Relaxed structures: R3c LiNbO3(11-20) on P-1 HfZrO4(110) [baddeleyite (110)]

1 cell of LiNbO3(11-20) on 1 of HfZrO4(110), with [1-10-1] along [001]; the film is strained by −2.1% and −4.1% in the plane and +2.2% along its normal. The learned potential PET-MAD placed the film on the substrate, for up to three pairs of terminations. DFT then relaxed up to 6 Å on each side of the interface, with the rest of the substrate held and the rest of the film rigid, and the same atoms of each slab alone.

The interface (10 Hf, 16 Li, 16 Nb, 88 O and 10 Zr atoms), relaxed in r2SCAN+rVV10:
140
Lattice="5.2946 0 0 0.8207 7.2366 0 0 0 51.84" pbc="T T F"
O 2.565 4.171 6.714
O 5.079 4.26 6.763
O 2.279 7.136 6.84
O 4.042 0.484 7.043
Zr 3.901 2.577 7.076
Hf 3.81 5.886 7.224
O 0.282 2.271 8.196
Hf 1.251 4.072 8.34
Zr 0.428 0.232 8.476
O 2.904 2.699 8.73
O 5.277 5.776 8.798
O 2.652 5.686 8.911
O 1.612 0.665 10.267
O 4.253 0.753 10.337
O 1.252 3.63 10.418
Zr 3.888 6.223 10.579
Hf 2.961 2.382 10.767
O 3.889 4.187 11.012
O 5.633 5.944 11.735
Hf 0.399 0.52 12.046
Zr 5.626 3.945 12.233
O 4.397 2.16 12.449
O 2.972 6.556 12.354
O 1.75 2.221 12.498
O 1.611 4.405 13.903
O 0.389 0.071 14.047
O 4.259 4.466 13.951
Zr 3.03 2.681 14.167
Hf 2.962 6.106 14.354
O 3.022 0.682 14.665
O 4.8 2.428 15.359
Hf 5.681 4.24 15.67
Zr 4.792 0.428 15.857
O 2.139 3.039 15.978
O 1.737 5.941 16.122
O 4.384 5.88 16.073
O 0.777 0.889 17.527
O 3.425 0.95 17.576
O 5.67 3.791 17.671
Zr 3.017 6.401 17.791
Hf 2.128 2.589 17.978
O 3.009 4.402 18.29
O 4.808 6.141 18.958
Hf 4.851 0.714 19.306
Zr 4.78 4.154 19.477
O 2.148 6.776 19.62
O 3.549 2.362 19.692
O 0.9 2.441 19.751
O 3.413 4.689 21.146
O 0.781 4.622 21.177
O 4.807 0.224 21.304
Zr 2.204 2.913 21.39
Hf 2.13 6.327 21.638
O 2.145 0.923 21.884
O 3.998 2.641 22.509
Hf 4.84 4.45 22.888
Zr 3.872 0.642 23.081
O 1.438 3.312 23.287
O 3.565 6.05 23.277
O 0.89 6.238 23.47
O 5.136 1.3 24.607
O 2.231 1.002 24.745
O 4.895 3.907 24.821
Nb 1.157 2.859 25.216
Nb 1.729 6.784 25.246
O 1.884 4.899 25.571
Li 3.719 1.168 25.889
Li 3.639 4.52 25.878
O 2.933 2.774 26.498
O 5.66 6.956 26.51
O 0.396 2.498 26.988
O 2.96 7.003 27.028
O 4.508 4.746 27.51
Li 1.177 4.427 27.946
Li 0.769 0.823 28.053
Nb 3.93 2.936 28.089
Nb 4.369 6.522 28.156
O 4.042 1.136 28.732
O 0.955 6.125 29.02
O 2.484 3.521 29.125
O 5.131 3.463 29.733
O 3.596 6.157 29.825
O 1.381 1.142 30.024
Li 3.381 0.808 30.698
Nb 1.289 2.888 30.746
Li 3.79 4.426 30.742
Nb 1.699 6.506 30.694
O 1.792 4.761 31.416
O 3.167 2.53 31.63
O 5.576 7.128 31.728
O 2.928 7.128 32.325
O 0.519 2.531 32.422
O 4.439 4.761 32.635
Nb 3.936 2.888 33.305
Li 1.145 4.426 33.309
Li 0.733 0.808 33.353
Nb 4.347 6.506 33.358
O 4.029 1.142 34.028
O 0.93 6.148 34.241
O 2.518 3.51 34.339
O 5.165 3.51 34.936
O 3.577 6.149 35.034
O 1.381 1.142 35.247
Li 3.381 0.808 35.921
Nb 1.699 6.506 35.917
Nb 1.289 2.888 35.969
Li 3.79 4.426 35.965
O 1.792 4.761 36.639
O 3.167 2.53 36.853
O 5.576 7.128 36.951
O 2.928 7.128 37.548
O 0.519 2.531 37.645
O 4.439 4.761 37.858
Nb 3.936 2.888 38.528
Li 1.145 4.426 38.532
Li 0.733 0.808 38.576
Nb 4.347 6.506 38.581
O 4.029 1.142 39.251
O 0.932 6.144 39.464
O 2.526 3.517 39.58
O 5.161 3.541 40.172
O 3.583 6.142 40.242
O 1.351 1.159 40.473
Li 3.673 4.38 41.017
Nb 1.672 6.506 41.144
Li 3.398 0.744 41.21
Nb 1.27 2.893 41.2
O 1.859 4.762 41.897
O 3.208 2.582 42.113
O 5.618 7.031 42.264
O 3.005 7.206 42.618
O 0.527 2.588 42.876
Li 0.723 0.788 43.74
Li 1.204 4.357 43.729
Nb 3.862 2.871 43.825
O 4.634 4.781 43.938
Nb 4.059 6.66 44.038
O 4.212 1.076 44.553
O 2.419 3.319 44.718
O 2.689 6.655 45.123

The strained slab of R3c LiNbO3(11-20) alone (16 Li, 16 Nb and 48 O atoms), relaxed in r2SCAN+rVV10:
80
Lattice="5.2946 0 0 0.8207 7.2366 0 0 0 34.56" pbc="T T F"
O 5.286 6.642 6.818
O 5.038 3.303 7.193
O 1.531 1.064 7.37
Nb 1.381 6.651 7.877
O 1.96 4.77 7.963
Li 3.35 0.76 8.128
Nb 1.191 2.867 8.082
Li 3.835 4.366 8.162
O 3.148 2.571 9.031
O 5.63 7.194 9.306
O 2.935 6.996 9.649
O 0.537 2.568 9.796
O 4.486 4.748 10.017
Li 0.736 0.744 10.704
Nb 3.897 2.879 10.703
Nb 4.297 6.495 10.764
Li 1.018 4.372 10.889
O 3.977 1.147 11.44
O 2.491 3.521 11.741
O 0.91 6.118 11.681
O 5.151 3.497 12.336
O 3.558 6.136 12.456
O 1.361 1.132 12.665
Li 3.362 0.798 13.339
Nb 1.679 6.496 13.335
Nb 1.269 2.878 13.387
Li 3.771 4.416 13.383
O 1.772 4.75 14.057
O 3.147 2.52 14.271
O 5.556 7.118 14.369
O 2.908 7.118 14.966
O 0.499 2.521 15.063
O 4.419 4.751 15.276
Nb 3.916 2.878 15.946
Li 0.713 0.798 15.994
Li 1.125 4.416 15.95
Nb 4.327 6.496 15.999
O 4.009 1.132 16.669
O 0.91 6.138 16.882
O 2.498 3.5 16.98
O 5.145 3.5 17.577
O 3.557 6.139 17.675
O 1.361 1.132 17.888
Li 3.362 0.798 18.562
Nb 1.269 2.878 18.61
Li 3.771 4.416 18.606
Nb 1.679 6.496 18.558
O 1.772 4.75 19.28
O 3.147 2.52 19.494
O 5.556 7.118 19.592
O 2.908 7.118 20.189
O 0.499 2.521 20.286
O 4.419 4.751 20.499
Li 0.713 0.798 21.217
Nb 3.916 2.878 21.169
Li 1.125 4.416 21.173
Nb 4.327 6.496 21.222
O 4.009 1.132 21.892
O 0.912 6.134 22.105
O 2.506 3.507 22.221
O 5.141 3.531 22.813
O 3.563 6.132 22.883
O 1.331 1.149 23.114
Li 3.653 4.37 23.657
Nb 1.25 2.883 23.841
Nb 1.652 6.496 23.785
Li 3.378 0.734 23.851
O 1.839 4.752 24.537
O 3.188 2.572 24.754
O 5.598 7.021 24.905
O 2.985 7.196 25.259
O 0.507 2.578 25.517
Li 0.703 0.778 26.381
Li 1.184 4.347 26.37
Nb 3.842 2.861 26.466
O 4.614 4.771 26.579
Nb 4.039 6.65 26.679
O 4.192 1.066 27.194
O 2.399 3.309 27.36
O 2.67 6.645 27.764

The interface (10 Hf, 16 Li, 16 Nb, 88 O and 10 Zr atoms), relaxed in r2SCAN+rVV10:
140
Lattice="5.2946 0 0 0.8207 7.2366 0 0 0 51.2" pbc="T T F"
O 2.565 4.171 6.583
O 5.079 4.26 6.633
O 2.279 7.136 6.709
O 4.042 0.484 6.912
Zr 3.901 2.577 6.945
Hf 3.81 5.886 7.093
O 0.282 2.271 8.066
Hf 1.251 4.072 8.209
Zr 0.428 0.232 8.345
O 2.904 2.699 8.6
O 5.277 5.776 8.667
O 2.652 5.686 8.78
O 1.612 0.665 10.137
O 4.253 0.753 10.207
O 1.252 3.63 10.287
Zr 3.888 6.223 10.449
Hf 2.961 2.382 10.636
O 3.889 4.187 10.882
O 5.633 5.944 11.605
Hf 0.399 0.52 11.916
Zr 5.626 3.945 12.102
O 2.972 6.556 12.223
O 4.397 2.16 12.318
O 1.75 2.221 12.367
O 1.611 4.405 13.772
O 4.259 4.466 13.821
O 0.389 0.071 13.916
Zr 3.03 2.681 14.037
Hf 2.962 6.106 14.224
O 3.022 0.682 14.535
O 4.8 2.428 15.229
Hf 5.681 4.24 15.54
Zr 4.792 0.428 15.727
O 2.139 3.039 15.847
O 4.384 5.88 15.943
O 1.737 5.941 15.991
O 0.777 0.889 17.396
O 3.425 0.95 17.445
O 5.67 3.791 17.541
Zr 3.017 6.401 17.661
Hf 2.128 2.589 17.848
O 3.009 4.402 18.159
O 4.807 6.141 18.828
Hf 4.851 0.713 19.174
Zr 4.779 4.153 19.346
O 2.147 6.776 19.49
O 0.9 2.44 19.62
O 3.55 2.361 19.561
O 0.78 4.621 21.047
O 3.411 4.689 21.016
O 4.807 0.225 21.174
Zr 2.204 2.912 21.258
Hf 2.128 6.326 21.508
O 2.145 0.922 21.752
O 3.997 2.64 22.38
Hf 4.838 4.45 22.757
Zr 3.87 0.641 22.95
O 3.564 6.049 23.149
O 1.434 3.308 23.154
O 0.888 6.236 23.34
O 5.133 1.297 24.478
O 2.229 1.003 24.615
O 4.894 3.905 24.691
Nb 1.156 2.86 25.086
Nb 1.728 6.784 25.114
O 1.885 4.898 25.44
Li 3.638 4.517 25.75
Li 3.717 1.164 25.76
O 2.932 2.772 26.37
O 5.663 6.953 26.382
O 0.4 2.497 26.86
O 2.963 7.002 26.895
O 4.508 4.745 27.38
Li 1.176 4.422 27.82
Li 0.771 0.818 27.923
Nb 3.931 2.934 27.959
Nb 4.37 6.52 28.026
O 4.044 1.134 28.604
O 0.955 6.123 28.89
O 2.485 3.52 28.996
O 5.133 3.462 29.604
O 3.598 6.155 29.696
O 1.383 1.14 29.894
Li 3.383 0.806 30.568
Nb 1.29 2.885 30.617
Li 3.792 4.424 30.612
Nb 1.701 6.504 30.564
O 1.794 4.758 31.287
O 3.168 2.528 31.5
O 5.577 7.126 31.598
O 2.929 7.126 32.195
O 0.521 2.528 32.292
O 4.44 4.758 32.506
Li 0.734 0.806 33.224
Nb 3.938 2.885 33.175
Li 1.146 4.424 33.179
Nb 4.348 6.504 33.228
O 4.031 1.14 33.898
O 0.931 6.146 34.112
O 2.519 3.508 34.209
O 5.166 3.508 34.807
O 3.579 6.147 34.904
O 1.383 1.14 35.117
Li 3.383 0.806 35.791
Nb 1.29 2.885 35.84
Li 3.792 4.424 35.835
Nb 1.701 6.504 35.787
O 1.794 4.758 36.51
O 3.168 2.528 36.723
O 5.577 7.126 36.821
O 2.929 7.126 37.418
O 0.521 2.528 37.516
O 4.44 4.758 37.729
Li 0.734 0.806 38.447
Nb 3.938 2.885 38.399
Li 1.146 4.424 38.403
Nb 4.348 6.504 38.451
O 4.031 1.14 39.121
O 0.932 6.163 39.338
O 2.51 3.478 39.446
O 5.112 3.519 40.068
O 3.554 6.084 40.11
O 1.366 1.178 40.346
Li 3.308 0.909 40.941
Li 3.61 4.308 40.882
Nb 1.809 6.489 41.02
Nb 1.148 2.865 41.171
O 1.666 4.755 41.769
O 5.479 7.181 41.877
O 3.087 2.637 41.969
O 2.932 7.046 42.534
O 0.395 2.433 42.822
Nb 4.729 6.72 43.539
O 4.538 4.791 43.596
Nb 3.707 2.957 43.687
Li 1.262 4.791 43.822
Li 1.293 0.926 43.863
O 3.458 1.169 44.43
O 1.013 6.643 44.413
O 2.354 3.589 44.614

The strained slab of R3c LiNbO3(11-20) alone (16 Li, 16 Nb and 48 O atoms), relaxed in r2SCAN+rVV10:
80
Lattice="5.2946 0 0 0.8207 7.2366 0 0 0 33.6" pbc="T T F"
O 5.285 6.639 6.525
O 5.043 3.305 6.896
O 1.532 1.064 7.072
Nb 1.384 6.651 7.581
O 1.964 4.77 7.666
Li 3.351 0.757 7.833
Nb 1.195 2.868 7.784
Li 3.84 4.37 7.863
O 3.152 2.57 8.733
O 5.636 7.195 9.011
O 2.941 6.996 9.351
O 0.541 2.569 9.499
O 4.49 4.749 9.719
Li 0.742 0.745 10.407
Nb 3.901 2.879 10.405
Nb 4.302 6.495 10.467
Li 1.022 4.372 10.592
O 3.981 1.148 11.143
O 2.496 3.521 11.443
O 0.914 6.118 11.384
O 5.155 3.497 12.038
O 3.563 6.136 12.159
O 1.366 1.132 12.368
Li 3.366 0.798 13.041
Nb 1.684 6.496 13.037
Nb 1.274 2.878 13.09
Li 3.775 4.416 13.085
O 1.777 4.751 13.76
O 3.151 2.52 13.974
O 5.56 7.118 14.071
O 2.912 7.118 14.669
O 0.504 2.521 14.766
O 4.423 4.751 14.979
Nb 3.921 2.878 15.649
Li 0.717 0.798 15.697
Li 1.129 4.416 15.653
Nb 4.331 6.496 15.702
O 4.014 1.132 16.372
O 0.914 6.138 16.585
O 2.502 3.5 16.683
O 5.149 3.5 17.28
O 3.562 6.139 17.378
O 1.366 1.132 17.591
Li 3.366 0.798 18.265
Nb 1.274 2.878 18.313
Li 3.775 4.416 18.308
Nb 1.684 6.496 18.26
O 1.777 4.751 18.983
O 3.151 2.52 19.197
O 5.56 7.118 19.294
O 2.912 7.118 19.892
O 0.504 2.521 19.989
O 4.423 4.751 20.202
Li 0.717 0.798 20.92
Nb 3.921 2.878 20.872
Li 1.129 4.416 20.876
Nb 4.331 6.496 20.925
O 4.014 1.132 21.595
O 0.915 6.156 21.811
O 2.493 3.47 21.92
O 5.095 3.511 22.541
O 3.537 6.076 22.583
O 1.349 1.17 22.82
Li 3.291 0.902 23.415
Li 3.593 4.301 23.355
Nb 1.792 6.481 23.493
Nb 1.131 2.857 23.644
O 1.649 4.747 24.242
O 3.071 2.629 24.442
O 5.462 7.173 24.351
O 2.915 7.038 25.007
O 0.378 2.425 25.296
Nb 4.712 6.713 26.012
O 4.521 4.784 26.07
Nb 3.69 2.949 26.161
Li 1.276 0.918 26.337
Li 1.245 4.783 26.295
O 3.441 1.162 26.904
O 0.996 6.635 26.887
O 2.337 3.581 27.088
